Relaxed surfaces of PtVP6B5O26 (P2)

Miller indices refer to the conventional cell with roughly a = 4.4 Å, b = 23.6 Å, c = 4.4 Å, beta = 90.7°. A slab's termination, or an adsorbate's site, needn't be the most stable one. Unless it was free, the lattice is the bulk crystal's, which may come from another functional.

A (001) slab (15 B, 78 O, 18 P, 3 Pt and 3 V atoms), relaxed in r2SCAN with the first 45 atoms held:
117
Lattice="4.3643 0 0 0 23.4259 0 0 0 27.7399" pbc="T T F"
O 3.753 6.288 11.647
O 3.754 12.935 11.647
O 2.793 2.988 11.712
O 2.769 9.611 11.725
O 2.774 16.254 11.726
O 3.652 19.599 11.732
O 1.092 17.865 12.145
O 1.111 4.604 12.173
O 1.11 11.248 12.176
B 2.159 3.765 12.778
P 4.341 5.427 12.778
B 2.159 10.405 12.778
P 4.341 12.073 12.778
B 2.159 17.043 12.778
P 4.341 18.703 12.778
O 3.207 4.604 13.382
O 3.208 11.248 13.379
O 3.226 17.865 13.41
O 1.524 2.988 13.843
O 1.549 9.611 13.831
O 1.544 16.254 13.829
O 0.665 19.599 13.823
O 0.564 6.288 13.908
O 0.564 12.935 13.908
O 3.201 1.295 14.222
O 3.198 21.8 14.159
O 3.269 7.924 14.36
O 3.269 14.571 14.359
P 2.136 2.117 14.961
B 4.318 7.082 14.961
P 2.136 8.749 14.961
B 4.318 13.728 14.961
P 2.136 15.395 14.961
V 4.318 20.851 14.961
Pt 4.318 23.293 14.961
O 1.002 7.924 15.562
O 1.003 14.571 15.563
O 1.07 1.295 15.7
O 1.073 21.8 15.763
O 3.707 6.288 16.014
O 3.707 12.935 16.014
O 2.747 2.988 16.079
O 2.723 9.611 16.092
O 2.727 16.254 16.093
O 3.606 19.599 16.099
O 3.856 19.391 6.929
O 3.684 6.263 7.252
O 3.79 12.985 7.256
O 1.387 17.837 7.718
O 1.163 4.591 7.897
O 1.294 11.324 7.86
P 0.102 18.691 8.031
P 4.284 5.473 8.304
P 0.026 12.161 8.28
B 2.224 17.255 8.626
B 2.139 10.679 8.719
B 2.015 4.001 8.794
O 3.526 17.612 8.786
O 3.438 11.018 8.9
O 3.308 4.378 8.976
O 0.63 19.556 9.254
O 1.678 16.284 9.446
O 1.506 2.961 9.548
O 0.539 6.21 9.545
O 1.619 9.635 9.463
O 0.595 12.863 9.565
O 3.229 21.766 9.754
O 3.243 1.289 9.87
O 3.322 7.927 9.979
O 3.335 14.56 9.98
V 4.347 20.741 10.442
P 2.184 2.06 10.647
B 4.356 7.048 10.558
P 2.201 8.735 10.6
B 0.012 13.693 10.561
P 2.219 15.378 10.595
Pt 4.358 23.235 10.565
O 1.057 7.904 11.151
O 1.061 14.572 11.152
O 1.106 21.686 11.249
O 1.129 1.222 11.36
O 1.105 4.664 16.518
O 1.028 17.853 16.543
O 1.055 11.237 16.573
P 4.302 5.424 17.128
P 4.274 12.058 17.141
B 2.111 3.781 17.153
B 2.108 10.377 17.179
B 2.107 17.022 17.182
P 4.292 18.702 17.19
O 3.192 4.6 17.741
O 3.152 11.245 17.755
O 3.164 17.881 17.794
O 3.548 21.939 17.82
V 0.833 21.518 17.919
O 1.443 3.054 18.182
O 1.532 9.549 18.18
O 1.525 16.197 18.178
O 0.61 19.661 18.174
O 0.514 6.319 18.27
O 0.491 12.952 18.276
O 3.016 1.283 18.446
O 3.058 7.701 18.834
O 3.036 14.338 18.827
Pt 0.018 0.065 18.99
B 4.357 7.359 19.018
B 4.334 14.003 19.018
P 2.131 2.247 19.341
O 1.42 22.077 19.364
P 2.104 8.841 19.462
P 2.089 15.483 19.464
O 0.837 8.001 19.879
O 0.816 14.647 19.871
O 0.99 1.385 20
O 2.859 3.014 20.353
O 2.707 9.659 20.488
O 2.697 16.286 20.496

A (001) slab (15 B, 78 O, 18 P, 3 Pt and 3 V atoms), relaxed in r2SCAN with the first 66 atoms held:
117
Lattice="4.3643 0 0 0 23.4259 0 0 0 29.9305" pbc="T T F"
O 0.665 19.599 11.647
O 1.524 2.988 11.667
O 0.564 6.288 11.732
O 1.549 9.611 11.654
O 0.564 12.935 11.732
O 1.544 16.254 11.653
O 3.201 1.295 12.046
O 3.198 21.8 11.983
O 3.269 7.924 12.183
O 3.269 14.571 12.183
P 2.136 2.117 12.785
B 4.318 7.082 12.785
P 2.136 8.749 12.785
B 4.318 13.728 12.785
P 2.136 15.395 12.785
V 4.318 20.851 12.785
Pt 4.318 23.293 12.785
O 1.002 7.924 13.386
O 1.003 14.571 13.387
O 1.07 1.295 13.524
O 1.073 21.8 13.587
O 3.707 6.288 13.838
O 3.707 12.935 13.838
O 2.747 2.988 13.902
O 2.723 9.611 13.915
O 2.727 16.254 13.916
O 3.606 19.599 13.922
O 1.045 17.865 14.336
O 1.065 4.604 14.363
O 1.064 11.248 14.367
B 2.112 3.765 14.968
P 4.295 5.427 14.968
B 2.112 10.405 14.968
P 4.295 12.073 14.968
B 2.112 17.043 14.968
P 4.295 18.703 14.968
O 3.16 4.604 15.573
O 3.161 11.248 15.569
O 3.18 17.865 15.601
O 1.478 2.988 16.034
O 1.502 9.611 16.021
O 1.497 16.254 16.02
O 0.619 19.599 16.014
O 0.518 6.288 16.099
O 0.517 12.935 16.099
O 3.152 21.8 16.35
O 3.155 1.295 16.413
O 3.222 14.571 16.55
O 3.222 7.924 16.55
P 2.089 2.117 17.152
B 4.271 7.082 17.152
P 2.089 8.749 17.152
B 4.271 13.728 17.152
P 2.089 15.395 17.152
V 4.271 20.851 17.152
Pt 4.271 23.293 17.152
O 0.956 7.924 17.753
O 0.956 14.571 17.754
O 1.024 1.295 17.891
O 1.027 21.8 17.954
O 3.66 6.288 18.205
O 3.661 12.935 18.205
O 2.7 2.988 18.269
O 2.676 9.611 18.282
O 2.681 16.254 18.283
O 3.559 19.599 18.289
O 1.016 19.863 7.078
O 3.451 21.892 7.299
O 1.183 2.884 7.428
O 3.03 1.251 7.774
V 0.121 20.747 8.045
Pt 4.284 23.37 8.371
P 1.959 2.176 8.461
O 1.06 21.839 8.989
O 1.033 1.183 9.305
O 3.747 19.494 9.404
O 2.706 2.974 9.543
O 3.725 6.402 9.479
O 3.702 12.995 9.455
O 1.075 4.626 10.007
O 1.251 17.895 10.03
O 1.192 11.315 10.075
P 4.286 5.512 10.516
P 4.311 12.188 10.489
P 0.042 18.765 10.507
B 2.134 3.834 10.59
B 2.052 10.689 10.93
B 2.1 17.289 10.925
O 3.383 17.717 11.144
O 3.198 4.614 11.198
O 3.336 11.079 11.152
O 0.885 4.431 18.849
O 1.002 11.225 18.771
O 0.904 17.827 18.776
B 2.179 3.989 18.985
P 4.214 5.466 19.348
B 2.075 10.428 19.349
P 4.239 12.095 19.338
B 2.007 17.08 19.362
P 4.243 18.786 19.576
O 3.006 4.663 19.886
O 3.118 11.245 19.942
O 3.025 17.883 19.987
O 1.513 9.55 20.384
O 1.465 16.139 20.365
O 0.473 6.259 20.495
O 0.469 12.94 20.477
O 3.061 7.701 21.002
O 3.023 14.324 21.032
B 4.346 7.392 21.224
B 4.316 14.024 21.232
P 2.101 8.874 21.641
P 2.057 15.498 21.64
O 0.857 7.971 22.068
O 0.813 14.609 22.095
O 2.735 9.609 22.707
O 2.673 16.266 22.697

A (171) slab (25 B, 130 O, 30 P, 5 Pt and 5 V atoms), relaxed in r2SCAN with the first 78 atoms held:
195
Lattice="6.207 0 0 3.0888 31.7926 0 0 0 26.3953" pbc="T T F"
V 6.194 14.353 11.193
P 1.544 3.267 11.44
B 3.095 5.53 11.432
P 1.542 7.782 11.415
B 3.097 1.01 11.453
P 4.642 16.974 11.514
B 6.192 19.235 11.506
P 4.64 21.487 11.488
B 6.19 23.753 11.484
P 4.637 26.011 11.472
B 6.188 28.278 11.468
P 4.635 30.536 11.456
O 5.963 12.736 11.553
O 2.776 4.122 11.725
O 1.894 6.313 11.729
O 5.864 31.394 11.741
O 1.922 1.81 11.754
O 2.819 8.54 11.806
Pt 3.093 10.478 11.805
O 3.324 12.496 11.814
O 4.888 15.483 11.813
O 5.879 17.817 11.834
O 5.015 20.029 11.807
O 5.868 22.344 11.774
O 5.016 24.554 11.786
O 5.866 26.869 11.757
O 5.014 29.078 11.77
O 6.472 8.236 12.137
O 4.272 1.379 12.224
O 4.296 5.892 12.187
O 7.363 28.647 12.24
O 6.52 3.624 12.268
O 7.501 15.068 12.267
O 3.404 17.365 12.328
O 7.369 19.603 12.271
O 3.411 21.845 12.318
O 7.365 24.122 12.256
O 3.409 26.368 12.302
O 3.407 30.893 12.287
V 3.093 12.277 13.456
P 4.65 1.191 13.703
B 6.201 3.454 13.695
P 4.648 5.706 13.678
B 3.089 21.677 13.747
P 7.743 23.935 13.734
B 3.087 26.202 13.731
P 7.741 28.46 13.719
B 3.085 30.727 13.715
O 2.862 10.66 13.815
P 1.54 14.898 13.777
B 3.091 17.159 13.768
P 7.745 19.411 13.751
O 5.882 2.046 13.987
O 5 4.237 13.991
O 2.767 20.268 14.036
O 8.121 22.478 14.048
O 2.764 24.793 14.019
O 8.119 27.002 14.032
O 8.969 29.318 14.004
O 8.117 31.527 14.017
O 5.925 6.464 14.068
Pt 6.199 8.402 14.068
O 6.43 10.42 14.077
O 1.787 13.408 14.076
O 2.778 15.741 14.097
O 1.914 17.953 14.07
O 1.195 3.816 14.45
O 3.371 6.16 14.399
O 3.418 1.548 14.53
O 4.399 12.992 14.529
O 4.268 17.527 14.533
O 4.263 22.046 14.518
O 4.261 26.571 14.503
O 6.512 28.817 14.549
O 4.26 31.096 14.486
O 6.51 15.289 14.59
O 6.516 19.769 14.58
O 6.515 24.293 14.565
O 3.897 17.013 7.346
O 4.187 1.134 7.633
O 4.136 5.704 7.594
O 4.286 10.817 7.68
O 7.318 23.741 7.68
O 7.291 28.354 7.654
Pt 3.913 12.83 8.038
O 3.342 14.684 8.561
V 3.278 16.41 8.649
O 5.092 8.599 8.857
P 7.532 18.997 8.935
P 4.52 0.915 9.02
P 4.492 5.481 8.976
P 4.618 10.104 9.005
P 7.617 28.148 9.044
O 1.825 17.474 9.138
P 7.629 23.573 9.08
O 5.022 4.006 9.277
O 8.083 31.212 9.343
B 6.008 7.706 9.422
O 8.07 26.65 9.385
O 5.722 6.382 9.489
Pt 5.921 12.68 9.486
O 6.389 14.642 9.546
O 2.682 19.844 9.471
O 8.059 22.082 9.463
O 5.775 1.765 9.551
B 5.983 3.111 9.565
O 5.871 10.744 9.625
B 2.851 21.18 9.62
O 2.687 24.429 9.59
B 2.861 25.78 9.62
O 8.883 28.988 9.57
B 9.07 30.337 9.594
O 1.064 8.058 9.924
O 3.353 10.192 9.861
O 3.388 1.175 10.042
O 1.06 3.504 9.985
O 3.37 5.704 10.013
O 4.356 17.077 10.026
O 4.137 21.63 10.031
O 4.144 26.213 10.018
O 4.146 30.754 10.003
O 6.503 19.322 10.088
O 6.488 23.907 10.075
O 6.484 28.438 10.06
V 6.249 10.199 15.751
B 3.157 1.342 15.943
P 1.509 3.489 15.932
P 4.713 30.896 15.938
O 5.931 8.583 16.041
P 4.71 12.835 16.034
B 6.231 15.099 16.038
P 4.688 17.339 15.998
B 6.224 19.605 16.006
P 4.685 21.858 15.981
B 6.22 24.129 15.992
P 4.686 26.385 15.966
B 6.223 28.65 15.976
O 1.927 2.049 16.225
O 5.917 27.232 16.248
O 5.979 31.698 16.207
Pt 2.937 6.36 16.324
O 3.255 8.305 16.344
O 4.919 11.367 16.35
O 5.943 13.678 16.333
O 5.017 15.889 16.333
O 5.912 18.192 16.281
O 5.016 20.408 16.312
O 5.907 22.715 16.266
O 5.012 24.933 16.297
O 5.007 29.437 16.274
O 2.582 4.397 16.45
O 4.342 1.735 16.649
O 6.268 3.596 16.643
O 1.424 10.763 16.691
O 7.385 24.491 16.738
O 7.391 29.025 16.719
O 7.395 15.47 16.767
O 7.387 19.966 16.754
O 3.569 31.429 16.829
O 3.524 13.412 16.851
O 3.529 17.853 16.889
O 3.524 22.368 16.873
O 3.527 26.903 16.855
O 6.262 2.783 17.868
B 2.794 13.024 17.977
B 2.767 17.519 17.994
B 2.761 22.053 17.982
B 2.763 26.627 17.976
B 9.015 31.26 17.97
P 4.837 1.98 18.09
V 3.235 8.175 18.095
O 2.667 6.502 18.229
P 1.542 10.805 18.316
P 7.632 15.363 18.326
P 7.615 19.884 18.309
P 7.609 24.428 18.294
P 7.597 29.008 18.276
O 2.841 11.739 18.4
O 2.75 16.229 18.434
O 2.724 20.761 18.424
O 2.693 25.337 18.422
O 8.819 29.995 18.446
O 5.382 0.55 18.575
O 1.997 13.919 18.596
O 1.986 18.438 18.595
O 8.214 22.991 18.588
O 8.273 27.604 18.59
O 4.675 8.396 18.706
O 2.038 9.433 18.749
O 6.54 11.357 18.907
O 3.956 2.581 19.065
O 6.48 20.223 19.14
O 6.462 24.745 19.118
O 6.42 29.268 19.079
O 6.5 15.713 19.157
